Relaxed structures: Fm-3m Ni(111) on Fm-3m Co(111)

1 cell of Ni(111) on 1 of Co(111), with [01-1] along [10-1]; the film is strained by +1.0% and +1.0% in the plane and −1.1% along its normal. The learned potential PET-MAD placed the film on the substrate, for up to three pairs of terminations. DFT then relaxed up to 6 Å on each side of the interface, with the rest of the substrate held and the rest of the film rigid, and the same atoms of each slab alone.

The slab of Fm-3m Co(111) alone (Co6), relaxed in r2SCAN+rVV10:
6
Lattice="2.4765 0 0 -1.2382 2.1447 0 0 0 24" pbc="T T F"
Co 1.238 0.715 6.945
Co 0 1.43 8.967
Co 0 0 10.989
Co 1.238 0.715 13.005
Co -0.005 1.433 15.046
Co 2.467 0.006 16.99

The strained slab of Fm-3m Ni(111) alone (Ni6), relaxed in r2SCAN+rVV10:
6
Lattice="2.4765 0 0 -1.2382 2.1447 0 0 0 23.04" pbc="T T F"
Ni 1.234 0.707 6.567
Ni -0.004 1.421 8.532
Ni 1.228 2.139 10.515
Ni 1.228 0.71 12.511
Ni -0.011 1.425 14.492
Ni 1.227 2.14 16.474
